Relaxed crystal structures

Ga2GeSe (I-42d), relaxed in r2SCAN+rVV10:
{"group": "I-42d", "cell": {"a": 5.707, "c": 11.535}, "sites": [["Ga", "8d", 0.2288, 0.25, 0.125], ["Ge", "4a", 0, 0, 0], ["Se", "4b", 0, 0, 0.5]]}

CdGaON (Pca21), relaxed in r2SCAN+rVV10:
{"group": "Pca2_1", "cell": {"a": 5.79, "b": 6.907, "c": 5.335}, "sites": [["Cd", "4a", 0.0713, 0.1445, 0], ["Ga", "4a", 0.0913, 0.6053, 0.0095], ["O", "4a", 0.0481, 0.1511, 0.4264], ["N", "4a", 0.1035, 0.5942, 0.3695]]}

Ga2AlN3 (Imm2), relaxed in r2SCAN+rVV10:
{"group": "Imm2", "cell": {"a": 3.148, "b": 9.444, "c": 4.447}, "sites": [["Ga", "4d", 0, 0.3342, 0], ["Al", "2a", 0, 0, 0.0011], ["N", "2b", 0, 0.5, 0.7369], ["N", "4d", 0, 0.1625, 0.7569]]}

Ga2AlN3 (Cmc21), relaxed in r2SCAN+rVV10:
{"group": "Cmc2_1", "cell": {"a": 9.459, "b": 5.458, "c": 5.118}, "sites": [["Ga", "8b", 0.1656, 0.3319, 0], ["Al", "4a", 0, 0.1646, 0.4999], ["N", "8b", 0.1624, 0.3293, 0.382], ["N", "4a", 0, 0.1576, 0.869]]}

CdGaSbS (R3m), relaxed in r2SCAN+rVV10:
{"group": "R3m", "cell": {"a": 4.24, "c": 20.658}, "sites": [["Cd", "3a", 0, 0, 0], ["Ga", "3a", 0, 0, 0.489], ["Sb", "3a", 0, 0, 0.8655], ["S", "3a", 0, 0, 0.3761]]}

CdGaSbS (Pca21), relaxed in r2SCAN+rVV10:
{"group": "Pca2_1", "cell": {"a": 7.312, "b": 8.336, "c": 6.974}, "sites": [["Cd", "4a", 0.0962, 0.128, 0.003], ["Ga", "4a", 0.0652, 0.6334, 0.9535], ["S", "4a", 0.0742, 0.1233, 0.3718], ["Sb", "4a", 0.0964, 0.6268, 0.3286]]}

Ga2SiS (I-42d), relaxed in r2SCAN+rVV10:
{"group": "I-42d", "cell": {"a": 5.517, "c": 11.196}, "sites": [["Ga", "8d", 0.2397, 0.25, 0.125], ["Si", "4a", 0, 0, 0], ["S", "4b", 0, 0, 0.5]]}
